Relaxed surfaces of AsLuGeHf2Ir (Pmmn)

Miller indices refer to the conventional cell with roughly a = 3.8 Å, b = 4.0 Å, c = 31.3 Å. A slab's termination, or an adsorbate's site, needn't be the most stable one. Unless it was free, the lattice is the bulk crystal's, which may come from another functional.

A (001) slab (4 As, 4 Ge, 8 Hf, 4 Ir and 4 Lu atoms), relaxed in RPBE with the first 12 atoms held:
24
Lattice="3.8342 0 0 0 4.0519 0 0 0 44.1322" pbc="T T F"
As 0.959 1.013 6.229
Lu 2.876 3.039 6.58
Hf 0.959 1.013 9.035
Ge 2.876 3.039 9.446
Ir 2.876 1.013 11.198
Hf 0.959 3.039 11.885
Hf 2.876 1.013 13.912
Ir 0.959 3.039 14.558
Ge 0.959 1.013 16.289
Hf 2.876 3.039 16.79
Hf 0.959 1.013 19.07
Ge 2.876 3.039 19.57
Ir 2.876 1.013 21.302
Hf 0.959 3.039 21.946
Hf 2.876 1.013 23.978
Ir 0.959 3.039 24.662
Ge 0.959 1.013 26.453
Hf 2.876 3.039 26.796
Lu 0.959 1.013 29.441
As 2.876 3.039 29.5
As 0.959 1.013 32.309
Lu 2.876 3.039 32.391
Lu 0.959 1.013 35.106
As 2.876 3.039 35.377

A (001) slab with CO added as an adsorbate (16 As, 1 C, 16 Ge, 32 Hf, 16 Ir, 16 Lu and 1 O atoms), relaxed in RPBE with the first 48 atoms held:
98
Lattice="0 8.1038 0 -7.6684 -4.0519 0 0 0 44.1322" pbc="T T F"
As -4.793 -1.013 6.249
As -4.793 3.039 6.249
As -0.959 3.039 6.249
As -0.959 7.091 6.249
Lu -6.71 -3.039 6.517
Lu -6.71 1.013 6.517
Lu -2.876 1.013 6.517
Lu -2.876 5.065 6.517
Lu -4.793 -1.013 9.24
Lu -4.793 3.039 9.24
Lu -0.959 3.039 9.24
Lu -0.959 7.091 9.24
As -6.71 -3.039 9.311
As -6.71 1.013 9.311
As -2.876 1.013 9.311
As -2.876 5.065 9.311
As -4.793 -1.013 12.143
As -4.793 3.039 12.143
As -0.959 3.039 12.143
As -0.959 7.091 12.143
Lu -6.71 -3.039 12.165
Lu -6.71 1.013 12.165
Lu -2.876 1.013 12.165
Lu -2.876 5.065 12.165
Hf -4.793 -1.013 14.845
Hf -4.793 3.039 14.845
Hf -0.959 3.039 14.845
Hf -0.959 7.091 14.845
Ge -6.71 -3.039 15.176
Ge -6.71 1.013 15.176
Ge -2.876 1.013 15.176
Ge -2.876 5.065 15.176
Ir -6.71 -1.013 16.971
Ir -2.876 -1.013 16.971
Ir -6.71 3.039 16.971
Ir -2.876 3.039 16.971
Hf -4.793 1.013 17.658
Hf -0.959 1.013 17.658
Hf -4.793 5.065 17.658
Hf -0.959 5.065 17.658
Hf -6.71 -1.013 19.685
Hf -2.876 -1.013 19.685
Hf -6.71 3.039 19.685
Hf -2.876 3.039 19.685
Ir -4.793 1.013 20.331
Ir -0.959 1.013 20.331
Ir -4.793 5.065 20.331
Ir -0.959 5.065 20.331
Ge -4.792 -1.013 22.064
Ge -4.792 3.039 22.064
Ge -0.958 3.039 22.065
Ge -0.958 7.091 22.065
Hf -6.71 -3.039 22.564
Hf -6.71 1.013 22.564
Hf -2.875 1.013 22.564
Hf -2.875 5.065 22.564
Hf -4.792 -1.013 24.844
Hf -4.793 3.039 24.844
Hf -0.959 3.039 24.845
Hf -0.959 7.091 24.846
Ge -6.71 -3.039 25.342
Ge -6.71 1.013 25.342
Ge -2.875 1.013 25.342
Ge -2.875 5.065 25.342
Ir -6.707 -1.013 27.076
Ir -2.879 -1.013 27.077
Ir -6.708 3.039 27.076
Ir -2.88 3.039 27.077
Hf -4.793 1.013 27.72
Hf -0.959 1.014 27.718
Hf -4.793 5.065 27.72
Hf -0.959 5.065 27.718
Hf -6.711 -1.013 29.754
Hf -2.878 -1.012 29.755
Hf -6.711 3.04 29.755
Hf -2.879 3.039 29.754
Ir -4.796 1.013 30.434
Ir -0.959 1.015 30.427
Ir -4.795 5.065 30.434
Ir -0.959 5.063 30.427
Ge -4.798 -1.013 32.189
Ge -4.792 3.039 32.188
Ge -0.961 3.039 32.19
Ge -0.961 7.091 32.192
Hf -6.715 -3.045 32.601
Hf -6.715 1.019 32.601
Hf -2.874 1.007 32.6
Hf -2.874 5.071 32.6
Lu -4.793 -1.013 35.051
Lu -4.797 3.038 35.051
Lu -0.96 3.039 35.05
Lu -0.961 7.09 35.115
As -6.704 -3.03 35.397
As -6.704 1.003 35.396
As -2.885 1.022 35.396
As -2.885 5.055 35.397
C -0.973 7.107 37.559
O -0.982 7.118 38.706

A (001) slab with CO added as an adsorbate (16 As, 1 C, 16 Ge, 32 Hf, 16 Ir, 16 Lu and 1 O atoms), relaxed in RPBE with the first 48 atoms held:
98
Lattice="0 8.1038 0 -7.6684 -4.0519 0 0 0 44.1322" pbc="T T F"
As -6.71 -3.039 6.229
As -6.71 1.013 6.229
As -2.876 1.013 6.229
As -2.876 5.065 6.229
Lu -4.793 -1.013 6.58
Lu -4.793 3.039 6.58
Lu -0.959 3.039 6.58
Lu -0.959 7.091 6.58
Hf -6.71 -3.039 9.035
Hf -6.71 1.013 9.035
Hf -2.876 1.013 9.035
Hf -2.876 5.065 9.035
Ge -4.793 -1.013 9.446
Ge -4.793 3.039 9.446
Ge -0.959 3.039 9.446
Ge -0.959 7.091 9.446
Ir -4.793 1.013 11.198
Ir -0.959 1.013 11.198
Ir -4.793 5.065 11.198
Ir -0.959 5.065 11.198
Hf -6.71 -1.013 11.885
Hf -2.876 -1.013 11.885
Hf -6.71 3.039 11.885
Hf -2.876 3.039 11.885
Hf -4.793 1.013 13.912
Hf -0.959 1.013 13.912
Hf -4.793 5.065 13.912
Hf -0.959 5.065 13.912
Ir -6.71 -1.013 14.558
Ir -2.876 -1.013 14.558
Ir -6.71 3.039 14.558
Ir -2.876 3.039 14.558
Ge -6.71 -3.039 16.289
Ge -6.71 1.013 16.289
Ge -2.876 1.013 16.289
Ge -2.876 5.065 16.289
Hf -4.793 -1.013 16.79
Hf -4.793 3.039 16.79
Hf -0.959 3.039 16.79
Hf -0.959 7.091 16.79
Hf -6.71 -3.039 19.07
Hf -6.71 1.013 19.07
Hf -2.876 1.013 19.07
Hf -2.876 5.065 19.07
Ge -4.793 -1.013 19.57
Ge -4.793 3.039 19.57
Ge -0.959 3.039 19.57
Ge -0.959 7.091 19.57
Ir -4.79 1.013 21.303
Ir -0.956 1.013 21.303
Ir -4.79 5.065 21.303
Ir -0.956 5.065 21.303
Hf -6.707 -1.013 21.948
Hf -2.873 -1.013 21.948
Hf -6.707 3.039 21.948
Hf -2.873 3.039 21.948
Hf -4.788 1.013 23.981
Hf -0.953 1.013 23.981
Hf -4.787 5.065 23.981
Hf -0.954 5.065 23.981
Ir -6.703 -1.013 24.661
Ir -2.869 -1.013 24.661
Ir -6.704 3.039 24.661
Ir -2.87 3.038 24.661
Ge -6.705 -3.039 26.456
Ge -6.705 1.013 26.456
Ge -2.871 1.013 26.455
Ge -2.871 5.065 26.455
Hf -4.787 -1.013 26.799
Hf -4.787 3.039 26.798
Hf -0.953 3.039 26.798
Hf -0.953 7.091 26.799
Lu -2.869 1.012 29.449
Lu -6.704 -3.039 29.451
As -4.787 -1.013 29.503
Lu -6.702 1.012 29.451
As -4.787 3.038 29.503
As -0.951 3.038 29.503
Lu -2.869 5.064 29.454
As -0.951 7.091 29.503
As -6.705 -3.04 32.312
As -6.698 1.012 32.312
As -2.867 1.012 32.311
As -2.867 5.064 32.306
Lu -4.78 -1.021 32.404
Lu -4.78 3.045 32.403
Lu -0.955 3.045 32.403
Lu -0.955 7.083 32.403
Lu -6.7 -3.04 35.107
Lu -6.702 1.012 35.107
Lu -2.867 1.012 35.106
Lu -2.866 5.064 35.172
As -4.789 -1.007 35.379
As -4.789 3.031 35.379
As -0.944 3.031 35.38
As -0.944 7.097 35.38
C -2.886 5.05 37.662
O -2.9 5.041 38.807
